Relaxed structures: amorphous SiO2/HfO2 with an oxide layer of 50% Al and 50% Te

Each slab has the added oxide between SiO2 below and HfO2 above. Learned potentials melted, quenched and relaxed it. DFT then relaxed only its middle, for up to 12 steps.

A slab (Al4Hf24O110Si24Te4), relaxed in r2SCAN:
166
Lattice="10.5 0 0 0 10.5 0 0 0 29" pbc="T T F"
O 7.79 6.24 5.108
O 10.41 6.859 5.098
O 4.939 6.402 5.16
O 6.233 4.165 5.333
O 9.533 4.225 5.439
O 2.525 7.428 5.483
O 0.733 9.463 5.47
O 2.498 0.951 5.648
O 7.831 2.153 5.73
Si 6.339 5.727 5.663
Si 9.263 5.832 5.691
O 10.414 1.648 5.755
Si 0.988 7.881 5.819
O 5.089 1.95 5.892
Si 1.001 0.464 6.096
Si 6.422 2.822 6.201
Si 9.294 2.764 6.164
Si 3.802 6.824 6.275
Si 3.625 1.691 6.56
O 2.949 3.075 7.047
O 4.55 7.909 7.24
O 3.467 5.588 7.309
O 6.349 5.993 7.27
O 9.305 6.053 7.315
O 0.857 7.606 7.421
O 0.977 0.293 7.702
O 1.061 4.887 7.658
O 7.126 8.416 7.745
O 3.947 0.714 7.793
O 9.174 3.035 7.788
O 6.599 3.22 7.788
Si 2.572 4.368 7.921
Si 5.906 7.375 7.975
Si 0.24 6.236 8.051
O 9.079 9.995 8.434
O 6.504 0.295 8.538
Si 7.905 3.385 8.765
Si 7.565 9.588 8.764
Si 4.973 0.547 9
Si 0.052 10.419 8.958
O 2.693 3.958 9.498
O 8.083 4.83 9.558
O 0.326 6.416 9.634
O 5.661 7.17 9.557
O 10.375 1.235 9.863
O 0.75 9.282 9.874
O 4.474 9.771 9.85
O 4.878 1.843 9.959
O 7.747 2.357 10.003
O 7.426 9.015 10.29
Si 6.434 7.827 10.825
Si 2.35 3.742 11.088
Si 8.162 5.302 11.137
Si 0.531 6.206 11.223
Si 0.076 1.474 11.447
Si 4.196 9.549 11.431
O 1.198 2.658 11.484
O 7.322 6.647 11.465
Si 1.151 9.148 11.452
Si 4.777 1.933 11.572
Si 7.724 2.527 11.624
O 1.804 5.225 11.561
O 2.738 8.946 11.628
O 9.669 5.492 11.685
O 3.74 3.193 11.82
O 0.605 7.674 11.942
O 5.362 8.482 11.876
O 7.596 4.088 12.028
O 0.597 0.055 12.094
O 9.127 1.849 12.099
O 4.215 0.512 12.154
O 6.295 1.963 12.175
O 9.45 8.592 14.323
O 1.705 9.295 14.42
O 1.997 3.841 14.498
Te 7.861 9.534 14.46
O 9.505 3.35 14.685
Te 3.437 5.032 14.693
O 2.374 6.546 14.742
O 8.323 0.741 14.95
O 7.33 6.08 15.109
Hf 0.633 7.631 15.071
Te 2.127 0.37 15.341
Al 0.467 4.13 15.299
Al 8.545 4.812 15.339
O 10.156 5.727 15.267
O 7.197 8.72 16.105
Te 6.075 6.991 16.287
O 0.543 0.537 16.41
O 3.471 10.195 16.392
Hf 9.247 2.018 16.505
O 3.861 4.738 16.462
O 7.924 3.698 16.559
O 0.626 8.191 16.807
O 0.323 3.417 16.886
O 8.798 0.163 17.46
O 6.562 5.891 17.718
O 2.992 7.708 17.935
O 5.709 8.155 18.014
O 5.66 0.214 18.131
O 2.445 2.408 18.136
Hf 0.038 9.638 18.105
O 5.666 3.189 18.347
O 8.961 8.265 18.297
Hf 3.879 9.505 18.378
O 9.04 2.541 18.46
Hf 3.67 3.946 18.468
Hf 7.343 9.607 18.45
Al 0.376 3.977 18.628
Hf 7.569 4.103 18.601
O 1.953 10.079 18.648
O 1.819 5.052 18.732
O 9.516 5.17 18.735
Hf 2.391 6.856 19.526
O 4.169 5.631 19.553
O 10.436 0.503 19.684
Hf 1.992 1.345 19.741
Hf 5.623 1.601 19.695
Hf 5.738 6.845 19.72
Hf 9.084 6.885 19.72
O 3.907 0.444 19.896
O 7.521 0.473 19.878
O 0.485 7.774 19.947
Al 8.987 1.558 19.999
O 7.356 5.635 20.003
O 0.536 3.001 20.129
O 7.34 8.23 20.149
O 3.915 2.939 20.218
O 7.443 2.901 20.244
O 4.039 8.197 20.173
O 2.185 1.764 21.816
O 5.683 1.763 21.816
O 9.183 1.763 21.817
O 2.181 7.013 21.817
O 5.684 7.014 21.819
O 9.183 7.014 21.819
O 2.187 4.289 22.009
O 5.683 4.288 22.012
O 9.184 4.287 22.015
O 2.185 9.539 22.012
O 5.686 9.538 22.012
O 9.183 9.537 22.016
Hf 0.435 3.175 22.3
Hf 3.934 3.174 22.301
Hf 7.433 3.175 22.301
Hf 0.434 8.424 22.303
Hf 3.934 8.426 22.301
Hf 7.434 8.424 22.305
Hf 2.185 0.511 23.399
Hf 5.685 0.509 23.399
Hf 9.184 0.51 23.401
Hf 2.186 5.759 23.399
Hf 5.684 5.759 23.401
Hf 9.185 5.759 23.402
O 0.435 1.801 23.77
O 3.934 1.803 23.772
O 7.43 1.801 23.771
O 0.437 4.609 23.825
O 3.935 4.612 23.828
O 7.433 4.613 23.826
O 0.434 7.049 23.774
O 3.93 7.053 23.771
O 7.434 7.052 23.777
O 0.435 9.862 23.826
O 3.935 9.863 23.826
O 7.433 9.862 23.83

A slab (Al4Hf24O110Si24Te4), relaxed in r2SCAN:
166
Lattice="10.5 0 0 0 10.5 0 0 0 29" pbc="T T F"
O 7.074 5.351 5.089
O 8.519 3.264 5.16
O 4.987 6.878 5.249
O 9.658 9.838 5.281
O 0.181 1.954 5.429
O 0.359 4.674 5.441
O 5.812 2.971 5.528
O 2.232 6.563 5.519
O 10.15 7.222 5.452
O 7.643 7.976 5.53
O 3.707 4.437 5.564
Si 6.57 6.749 5.74
Si 7.146 3.866 5.758
Si 9.993 3.36 5.852
Si 3.713 6.039 5.912
Si 0.732 6.16 6.021
Si 9.18 8.419 5.957
Si 0.029 0.477 6.08
O 3.584 1.677 6.172
Si 4.358 3.107 6.261
O 1.559 10.446 6.289
Si 2.772 0.63 7.131
O 6.54 6.491 7.328
O 7.267 3.893 7.383
O 9.779 0.637 7.525
O 9.819 3.483 7.463
O 3.912 6.239 7.516
O 9.44 8.628 7.576
O 0.684 6.24 7.651
O 3.672 9.899 7.732
O 4.418 3.445 7.832
Si 8.556 4.02 8.337
Si 5.299 6.483 8.34
O 2.139 1.494 8.359
Si 9.726 9.904 8.601
O 8.817 5.601 8.66
Si 1.529 6.465 8.99
O 2.416 7.806 8.963
O 5.021 7.979 9.029
Si 3.632 8.85 8.969
Si 3.846 4.268 9.182
O 2.481 5.178 9.21
O 0.694 9.941 9.311
O 5.148 5.286 9.448
Si 1.917 0.446 9.68
O 8.607 3.195 9.739
O 8.694 9.998 9.83
Si 9.26 6.312 10.059
O 0.332 6.75 10.056
O 3.193 9.958 10.107
O 8.224 7.526 10.328
O 3.41 3.277 10.415
O 0.658 3.668 10.466
O 1.682 1.341 10.965
Si 9.59 3.686 10.97
Si 8.247 8.988 11.023
Si 1.96 2.941 11.16
O 9.118 5.229 11.242
O 6.816 9.55 11.56
O 9.213 8.84 12.34
O 9.523 2.929 12.36
O 1.921 3.136 12.752
Te 3.264 8.924 13.093
Si 6.48 9.78 13.145
O 4.881 9.932 13.345
O 7.217 0.581 13.783
Hf 0.286 3.375 13.869
O 0.711 5.322 13.867
O 7.146 8.473 13.892
Si 8.799 8.503 13.903
O 2.117 10.028 14.053
O 3.646 7.694 14.401
O 9.447 7.188 14.509
O 9.418 1.921 14.741
O 9.212 9.762 14.828
Si 8.403 0.664 14.924
Si 10.233 5.863 15.039
O 9.197 4.59 15.133
Te 6.087 4.876 15.344
O 3.158 1.783 15.46
Al 2.251 0.339 15.644
O 0.806 3.239 15.949
O 4.384 4.416 15.966
O 6.439 6.557 16.147
O 7.832 1.023 16.395
O 0.556 6.087 16.413
Te 2.43 7.916 16.364
Hf 9.036 3.011 16.524
Hf 2.721 3.315 16.523
O 7.088 3.748 16.48
O 3.297 9.68 16.597
O 0.847 0.268 16.652
O 3.979 7.132 17.01
Al 5.597 7.841 17.1
O 5.881 9.564 17.5
O 2.794 2.077 18.116
O 9.524 4.235 18.079
O 1.751 7.544 18.17
O 9.293 1.735 18.259
O 2.496 4.724 18.314
O 9.136 9.636 18.298
Hf 7.435 0.264 18.412
O 5.724 1.546 18.363
Hf 4.125 0.19 18.487
Hf 0.474 5.724 18.521
O 9.292 6.865 18.479
Hf 0.34 0.211 18.551
O 5.517 4.665 18.718
Te 7.295 5.619 18.727
O 5.989 7.191 18.681
O 2.26 10.142 18.982
Al 3.936 5.333 19.222
O 4.348 9.158 19.796
Hf 5.72 2.842 19.902
Hf 2.276 2.932 19.905
Hf 9.373 2.974 19.862
Hf 9.138 8.244 19.864
O 7.267 9.253 19.929
O 7.562 4.011 19.951
O 0.584 4.098 19.989
Hf 2.245 8.349 19.975
O 0.352 9.267 20.122
O 7.532 1.481 20.227
O 0.544 1.556 20.212
Al 5.824 8.222 20.157
O 4.042 1.411 20.304
O 0.669 6.741 20.317
O 3.803 6.709 20.281
O 3.94 3.949 20.363
O 7.552 6.637 20.389
O 2.259 2.597 21.971
O 5.764 2.594 21.97
O 9.262 2.597 21.974
O 2.259 7.848 21.972
O 5.764 7.845 21.968
O 9.265 7.845 21.968
O 2.262 0.07 22.169
O 5.763 0.066 22.163
O 9.262 0.069 22.164
O 2.263 5.319 22.167
O 5.763 5.317 22.16
O 9.263 5.317 22.169
Hf 0.511 1.184 22.456
Hf 4.013 1.182 22.453
Hf 7.513 1.184 22.454
Hf 0.513 6.434 22.456
Hf 4.013 6.433 22.452
Hf 7.513 6.432 22.45
Hf 2.263 3.846 23.556
Hf 5.762 3.846 23.553
Hf 9.262 3.846 23.56
Hf 2.261 9.096 23.557
Hf 5.763 9.095 23.553
Hf 9.262 9.095 23.554
O 4.012 2.55 23.925
O 0.512 2.551 23.931
O 7.513 2.551 23.93
O 0.51 7.801 23.93
O 4.014 7.799 23.926
O 7.514 7.801 23.923
O 0.513 4.994 23.983
O 4.013 4.992 23.979
O 7.509 4.994 23.98
O 0.509 10.244 23.981
O 4.013 10.241 23.98
O 7.511 10.243 23.981

A slab (Al4Hf24O110Si24Te4), relaxed in r2SCAN:
166
Lattice="10.5 0 0 0 10.5 0 0 0 29" pbc="T T F"
O 1.726 0.815 5.144
O 8.563 4.352 5.198
O 4.494 1.259 5.343
O 8.873 7.211 5.277
O 9.904 9.843 5.265
O 7.326 1.817 5.468
O 9.898 2.016 5.502
O 2.766 3.223 5.525
O 5.592 3.574 5.749
Si 0.227 0.651 5.806
Si 2.967 1.622 5.836
O 6.58 5.995 5.806
Si 8.563 2.838 5.883
Si 8.208 5.837 5.854
Si 5.797 2.002 6.011
O 1.761 5.754 6.03
Si 9.53 8.482 6.093
Si 2.728 4.519 6.479
Si 5.654 4.928 6.615
O 0.451 7.987 6.647
O 4.114 5.325 6.74
Si 1.43 6.865 7.181
O 8.553 8.902 7.306
O 0.432 0.506 7.422
O 2.876 1.287 7.43
O 8.64 5.703 7.424
O 8.455 3.114 7.497
O 5.712 1.647 7.582
O 2.737 7.598 7.811
O 2.188 3.916 7.894
O 6.353 4.644 8.061
Si 7.969 4.474 8.271
Si 1.719 0.686 8.405
O 0.811 6.047 8.433
O 6.681 10.021 8.724
Si 8.082 9.222 8.804
Si 6.023 0.956 8.99
O 2.138 9.787 9.047
Si 1.594 4.806 9.112
Si 2.82 8.368 9.226
O 9.057 10.309 9.537
O 1.505 1.629 9.723
O 8.015 7.855 9.705
O 4.362 8.394 9.732
O 7.175 1.709 9.846
O 8.373 4.482 9.795
O 4.703 0.82 9.893
O 0.446 4.19 9.986
O 2.845 5.248 10.086
Si 8.508 1.035 10.457
O 1.985 7.653 10.459
O 9.537 2.249 10.575
Si 9.554 3.861 10.704
Si 2.67 6.387 11.231
Si 7.622 7.448 11.243
Si 4.774 8.391 11.314
Si 1.577 1.678 11.357
Si 4.506 0.82 11.52
O 7.153 5.985 11.634
O 6.355 8.411 11.579
O 3.078 1.461 11.833
O 4.022 7.033 11.907
O 8.44 0.439 11.977
O 0.613 0.538 12.027
O 4.289 9.76 12.011
O 1.232 3.079 12.111
O 5.678 1.645 12.184
O 9.455 4.346 12.206
O 8.9 7.856 12.205
O 1.667 5.778 12.365
Si 9.75 0.591 12.922
Si 1.409 4.318 13.116
O 5.173 4.349 13.233
Al 6.683 5.289 13.151
Te 10.436 8.08 13.259
Al 5.915 2.74 13.499
O 7.463 3.749 13.711
O 9.664 1.891 13.849
Al 9.209 3.604 13.857
O 9.847 9.773 13.911
O 2.733 4.013 13.978
O 0.27 4.485 14.29
O 6.589 6.532 14.393
Te 3.905 5.337 14.704
O 5.511 1.768 14.839
O 10.018 7.138 14.753
Te 6.292 8.15 15.345
O 2.349 6.308 15.518
O 8.079 0.714 16.009
O 9.165 3.373 15.986
O 4.202 4.155 16.109
Hf 0.513 5.731 16.111
O 4.718 7.557 16.174
Te 9.701 1.54 16.313
Hf 6.133 1.161 16.524
O 7.644 7.858 16.526
O 1.364 4.473 17.38
O 5.841 9.854 17.359
O 9.503 5.786 17.533
O 1.163 7.146 17.577
Hf 3.23 7.537 17.632
O 4.459 1.795 17.703
O 6.921 2.595 17.674
Hf 3.296 3.687 17.863
O 2.56 9.478 17.945
O 2.029 1.994 17.959
O 6.96 5.592 18.092
O 9.556 1.962 18.175
Hf 8.318 4.047 18.172
O 3.686 5.694 18.234
O 9.714 9.25 18.183
Hf 8.622 7.563 18.287
Al 3.075 0.601 18.533
O 4.723 7.723 19.078
Hf 0.77 5.719 19.235
Hf 0.839 8.956 19.26
Hf 5.862 2.156 19.421
Hf 0.662 2.416 19.397
O 4.699 3.842 19.392
Hf 5.483 5.79 19.352
Hf 5.832 9.421 19.356
O 9.937 4.111 19.46
O 4.445 0.383 19.69
O 10.02 7.248 19.718
O 7.216 7.731 19.717
O 1.619 0.436 19.805
O 7.101 0.492 19.813
O 1.997 3.949 19.794
O 2.095 7.379 19.817
O 7.269 3.74 19.883
O 0.776 2.195 21.461
O 6.026 2.195 21.467
O 0.774 5.696 21.462
O 6.024 5.697 21.467
O 0.774 9.194 21.462
O 6.023 9.196 21.468
O 3.305 2.196 21.661
O 8.553 2.196 21.664
O 3.303 5.695 21.661
O 8.552 5.699 21.665
O 3.302 9.196 21.662
O 8.551 9.197 21.665
Hf 2.191 0.446 21.945
Hf 2.192 3.944 21.946
Hf 2.19 7.445 21.946
Hf 7.44 0.447 21.953
Hf 7.442 3.947 21.951
Hf 7.438 7.447 21.954
Hf 10.029 2.196 23.049
Hf 10.027 5.696 23.049
Hf 10.027 9.195 23.049
Hf 4.777 2.195 23.051
Hf 4.775 5.694 23.052
Hf 4.774 9.195 23.052
O 0.822 0.447 23.417
O 6.071 0.445 23.424
O 0.823 3.944 23.417
O 6.072 3.945 23.422
O 0.822 7.446 23.42
O 6.07 7.446 23.427
O 3.63 0.446 23.474
O 8.882 0.447 23.477
O 3.631 3.946 23.475
O 8.883 3.948 23.477
O 3.63 7.446 23.473
O 8.883 7.448 23.478

A slab (Al4Hf24O110Si24Te4), relaxed in r2SCAN:
166
Lattice="10.5 0 0 0 10.5 0 0 0 29" pbc="T T F"
O 9.453 1.031 5.367
O 2.692 1.472 5.379
O 0.976 9.902 5.359
O 3.265 4.152 5.602
O 4.354 6.725 5.625
O 9.105 8.671 5.566
O 3.424 9.337 5.552
O 8.498 3.562 5.748
Si 9.963 10.041 5.878
O 0.69 3.065 5.997
O 5.934 4.643 6.037
Si 2.359 10.477 5.974
Si 2.338 2.895 6.129
O 8.193 6.123 6.092
Si 9.647 2.476 6.162
Si 4.397 5.188 6.24
Si 4.208 8.184 6.372
Si 7.524 4.675 6.477
Si 8.807 7.499 6.699
O 5.645 8.907 6.651
O 9.979 10.101 7.5
O 2.252 0.192 7.606
O 10.143 7.243 7.562
O 9.347 2.107 7.725
O 2.799 2.696 7.686
O 3.351 7.867 7.725
O 3.961 5.355 7.808
O 7.769 8.031 7.806
Si 6.704 9.219 7.835
O 7.481 0.161 7.852
O 7.533 4.379 8.063
Si 9.003 0.622 8.282
Si 2.952 1.328 8.551
Si 3.072 6.487 8.56
O 1.5 6.109 8.694
O 4.458 0.77 8.814
Si 0.105 6.819 9.053
O 5.939 9.123 9.24
Si 7.004 4.408 9.634
O 1.895 1.38 9.749
O 9.484 5.873 9.713
O 9.658 0.656 9.801
Si 5.017 10.234 9.942
O 5.608 3.578 9.99
O 3.673 6.714 10.015
O 0.377 7.907 10.216
O 6.676 5.892 10.293
O 8.281 3.803 10.482
O 3.748 9.431 10.528
Si 0.604 0.848 10.571
O 0.588 4.316 10.872
Si 9.533 4.781 10.912
O 5.875 0.45 11.07
Si 3.737 7.913 11.078
O 3.059 3.344 11.257
O 1.048 10.033 11.347
Si 4.673 3.625 11.374
Si 0.908 8.46 11.648
O 0.579 1.99 11.736
Si 5.96 6.242 11.731
Si 1.502 3.374 11.839
O 5.147 7.65 11.821
O 4.867 5.084 12.035
O 2.406 7.845 11.979
O 5.322 2.58 12.415
O 9.264 5.22 12.446
Si 6.165 1.196 12.474
O 7.79 1.439 12.495
O 6.999 6.351 12.939
O 0.121 8.274 13.015
O 1.395 3.77 13.377
Te 9.19 1.915 13.729
Si 8.242 5.604 13.656
O 9.966 0.279 13.801
O 5.662 0.392 13.757
Al 0.412 9.408 14.324
O 7.694 4.251 14.405
Te 3.7 8.859 14.433
O 2.115 9.825 14.612
O 8.869 6.524 14.783
O 3.08 7.207 15.017
O 7.969 1.552 15.198
O 7.469 9.038 15.16
Te 2.002 3.418 15.336
Hf 6.477 0.087 15.61
O 0.378 2.521 15.747
Al 8.691 7.973 15.685
O 1.401 5.177 15.76
O 10.252 8.83 15.83
O 4.66 9.53 15.964
Hf 7.2 3.308 16.086
O 5.553 2.147 16.331
Al 2.426 6.582 16.538
O 2.601 2.725 17.22
O 8.72 3.132 17.36
Te 10.065 5.484 17.424
O 8.712 7.611 17.434
Al 4.291 2.193 17.595
O 6.629 4.414 17.598
O 3.216 5.385 17.562
O 0.888 6.961 17.64
O 3.229 7.927 17.58
O 6.572 10.372 17.641
O 9.19 0.339 17.697
O 1.154 0.204 17.804
Hf 0.018 1.972 17.918
O 5.956 7.28 18.022
Hf 10.287 9.134 17.964
O 0.573 4.022 18.145
Hf 4.937 9.105 18.176
O 4.039 0.593 18.28
Hf 5.078 5.43 18.454
O 4.401 3.444 18.844
O 9.025 5.574 19.049
Hf 2.436 4.027 19.236
Hf 7.806 0.335 19.267
Hf 7.851 3.654 19.322
Hf 7.649 7.385 19.254
Hf 2.432 0.146 19.374
Hf 2.483 7.252 19.399
O 8.954 9.031 19.496
O 9.219 2.092 19.551
O 1.53 2.082 19.659
O 6.65 2.067 19.694
O 1.142 8.961 19.673
O 3.705 9.023 19.757
O 6.44 9.103 19.784
O 6.628 5.532 19.864
O 1.297 5.643 19.869
O 3.841 5.786 19.942
O 2.418 7.341 21.45
O 2.42 0.342 21.454
O 7.671 0.341 21.456
O 2.42 3.835 21.452
O 7.669 3.838 21.457
O 7.668 7.339 21.455
O 5.142 0.337 21.644
O 5.141 3.833 21.649
O 10.39 3.84 21.648
O 5.14 7.335 21.646
O 10.392 0.344 21.651
O 10.39 7.341 21.65
Hf 1.01 2.092 21.939
Hf 6.26 2.086 21.937
Hf 1.004 5.59 21.934
Hf 6.255 5.585 21.938
Hf 1.006 9.092 21.936
Hf 6.257 9.087 21.937
Hf 3.674 0.335 23.038
Hf 8.923 0.341 23.041
Hf 3.671 3.833 23.038
Hf 8.922 3.838 23.041
Hf 3.669 7.335 23.035
Hf 8.919 7.338 23.04
O 2.379 2.09 23.414
O 7.628 2.089 23.414
O 2.375 5.59 23.405
O 7.624 5.592 23.413
O 2.376 9.087 23.409
O 7.625 9.089 23.412
O 4.821 2.082 23.463
O 10.071 2.092 23.467
O 4.816 5.584 23.462
O 10.067 5.588 23.463
O 4.818 9.086 23.459
O 10.067 9.091 23.462

A slab (Al4Hf24O110Si24Te4), relaxed in r2SCAN:
166
Lattice="10.5 0 0 0 10.5 0 0 0 29" pbc="T T F"
O 9.097 1.572 5.059
O 8.231 4.339 5.147
O 7.171 6.848 5.149
O 8.261 9.441 5.205
O 0.413 10.182 5.448
Si 9.341 0.075 5.71
O 5.529 4.785 5.819
Si 7.1 5.345 5.829
Si 7.196 8.347 5.837
O 3.192 10.084 5.8
Si 8.939 3.014 5.851
O 5.653 8.899 5.854
O 5.599 0.946 6.033
O 2.897 3.779 6.272
O 10.487 3.394 6.362
Si 4.717 10.113 6.42
Si 1.708 10.411 6.432
O 1.726 1.472 6.87
O 7.702 2.66 6.874
Si 1.526 3.075 6.936
Si 4.393 4.19 6.878
Si 6.295 1.896 7.171
O 9.164 0.213 7.328
O 7.541 5.536 7.389
O 7.702 8.119 7.366
O 5.116 2.912 7.574
O 1.435 9.415 7.688
O 4.487 10.1 8.029
O 4.138 5.215 8.111
Si 7.386 6.855 8.333
O 6.744 0.899 8.363
O 1.603 3.578 8.469
Si 8.28 0.438 8.648
O 5.848 6.997 8.832
Si 1.482 9.933 9.249
O 1.032 1.012 9.354
Si 4.93 5.777 9.399
O 8.554 6.9 9.426
O 8.049 9.571 9.5
Si 4.418 10.242 9.644
O 8.842 1.461 9.786
Si 1.279 2.569 9.751
O 2.918 9.723 9.941
O 5.975 4.721 10.087
O 0.522 8.977 10.107
O 4.548 1.224 10.285
O 3.794 6.309 10.416
O 5.501 9.299 10.371
O 0.076 3.214 10.71
O 2.479 2.621 10.812
Si 7.051 9.445 10.778
Si 8.579 6.979 11.042
Si 8.294 1.551 11.335
Si 6.954 4.474 11.381
O 1.517 5.234 11.438
O 8.203 5.471 11.4
O 7.525 2.963 11.502
O 7.478 8.08 11.54
O 7.256 0.321 11.618
Si 3.737 1.844 11.583
Si 0.684 8.429 11.628
Si 2.787 6.237 11.674
O 9.981 7.351 11.742
O 2.1 7.676 11.948
O 4.502 3.199 12.086
Te 0.815 3.756 12.406
O 9.465 1.32 12.463
O 0.553 9.683 12.62
O 6.17 4.957 12.707
O 3.337 0.919 12.773
O 3.613 5.617 12.919
Si 4.706 4.417 13.106
O 9.86 4.641 13.136
Si 10.095 0.166 13.483
O 8.933 9.632 14.035
O 4.746 3.94 14.633
O 0.325 0.904 14.673
Hf 9.195 4.695 15.076
O 7.322 5.603 15.336
Te 4.061 1.41 15.373
Te 3.718 8.308 15.408
O 0.173 3.554 15.607
O 3.024 6.551 15.564
O 2.083 9.168 15.643
O 7.923 3.102 15.697
Te 8.372 9.049 15.771
Al 0.684 1.965 16.001
Hf 6.186 4.241 16.032
O 7.705 0.237 16.142
O 2.475 1.93 16.204
O 9.835 6.17 16.214
O 4.467 10.296 16.373
O 5.256 2.272 16.595
O 9.942 9.255 16.724
Al 1.141 9.213 17.114
O 4.256 7.994 17.228
Hf 8.028 1.863 17.299
O 10.037 1.56 17.395
O 4.791 4.702 17.437
Hf 3.363 5.996 17.503
O 1.679 4.932 17.946
O 6.977 3.626 18.026
O 1.46 7.678 17.984
Hf 10.402 6.134 18.061
O 6.761 8.531 18.052
O 1.475 0.096 18.179
O 6.533 0.908 18.435
Hf 5.184 9.728 18.358
Hf 5.043 2.709 18.689
O 3.989 1.034 18.991
O 9.534 4.605 19.021
O 9.336 7.467 18.983
Hf 10.304 0.787 19.35
O 3.539 6.426 19.441
O 8.612 2.043 19.49
O 3.585 3.603 19.603
O 3.606 9.207 19.617
Al 2.605 0.188 19.686
Hf 7.685 8.057 19.729
Hf 1.808 4.189 19.828
Hf 7.79 4.232 19.811
O 8.771 10.04 19.76
Hf 2.234 7.754 19.899
Al 7.387 0.746 20.074
O 6.96 6.062 20.097
O 0.933 2.375 20.19
O 6.278 2.637 20.348
O 1.004 6.082 20.32
O 6.27 9.712 20.322
O 1.111 9.749 20.358
O 2.266 0.827 21.943
O 7.518 0.835 21.95
O 2.268 4.331 21.944
O 7.518 4.325 21.95
O 2.267 7.829 21.948
O 7.517 7.829 21.949
O 4.99 0.831 22.139
O 10.239 0.829 22.138
O 4.99 4.328 22.142
O 10.24 4.33 22.141
O 4.991 7.829 22.143
O 10.239 7.83 22.142
Hf 0.854 2.58 22.425
Hf 6.107 2.579 22.435
Hf 0.855 6.08 22.43
Hf 6.104 6.078 22.432
Hf 0.855 9.58 22.429
Hf 6.105 9.581 22.43
Hf 3.518 0.828 23.528
Hf 8.77 0.829 23.533
Hf 3.518 4.327 23.531
Hf 8.77 4.328 23.534
Hf 3.519 7.828 23.532
Hf 8.769 7.829 23.532
O 2.224 2.58 23.898
O 7.475 2.582 23.912
O 2.224 6.08 23.905
O 7.475 6.08 23.905
O 2.224 9.583 23.903
O 7.475 9.583 23.903
O 4.665 2.577 23.957
O 9.918 2.578 23.954
O 4.666 6.078 23.957
O 9.916 6.079 23.956
O 4.665 9.579 23.954
O 9.916 9.579 23.956
